Relaxed crystal structures

ZrBr3 (P63/mcm), relaxed in r2SCAN+rVV10:
{"group": "P6_3/mcm", "cell": {"a": 6.749, "c": 6.202}, "sites": [["Zr", "2b", 0, 0, 0], ["Br", "6g", 0.3268, 0, 0.25]]}

HfF3 (P63/mcm), relaxed in r2SCAN+rVV10:
{"group": "P6_3/mcm", "cell": {"a": 4.908, "c": 5.421}, "sites": [["Hf", "2b", 0, 0, 0], ["F", "6g", 0.3318, 0, 0.25]]}

WF3 (P63/mcm), relaxed in r2SCAN+rVV10:
{"group": "P6_3/mcm", "cell": {"a": 4.843, "c": 5.502}, "sites": [["W", "2b", 0, 0, 0], ["F", "6g", 0.3196, 0, 0.25]]}

WF3 (P63/mcm), no spin, relaxed in r2SCAN+rVV10:
{"group": "P6_3/mcm", "cell": {"a": 4.738, "c": 5.73}, "sites": [["W", "2b", 0, 0, 0], ["F", "6g", 0.3081, 0, 0.25]]}

WF3 (P63/mcm), no spin, relaxed in r2SCAN+rVV10:
{"group": "P6_3/mcm", "cell": {"a": 5.028, "c": 4.735}, "sites": [["W", "2b", 0, 0, 0], ["F", "6g", 0.3434, 0, 0.25]]}

TaTe3 (P63/mcm), relaxed in r2SCAN+rVV10:
{"group": "P6_3/mcm", "cell": {"a": 6.719, "c": 6.106}, "sites": [["Ta", "2b", 0, 0, 0], ["Te", "6g", 0.3436, 0, 0.25]]}

TaSe3 (P63/mcm), relaxed in r2SCAN+rVV10:
{"group": "P6_3/mcm", "cell": {"a": 6.145, "c": 5.965}, "sites": [["Ta", "2b", 0, 0, 0], ["Se", "6g", 0.3393, 0, 0.25]]}

HfBr3 (P63/mcm), relaxed in rVV10:
{"group": "P6_3/mcm", "cell": {"a": 6.734, "c": 6.196}, "sites": [["Hf", "2b", 0, 0, 0], ["Br", "6g", 0.3299, 0, 0.25]]}
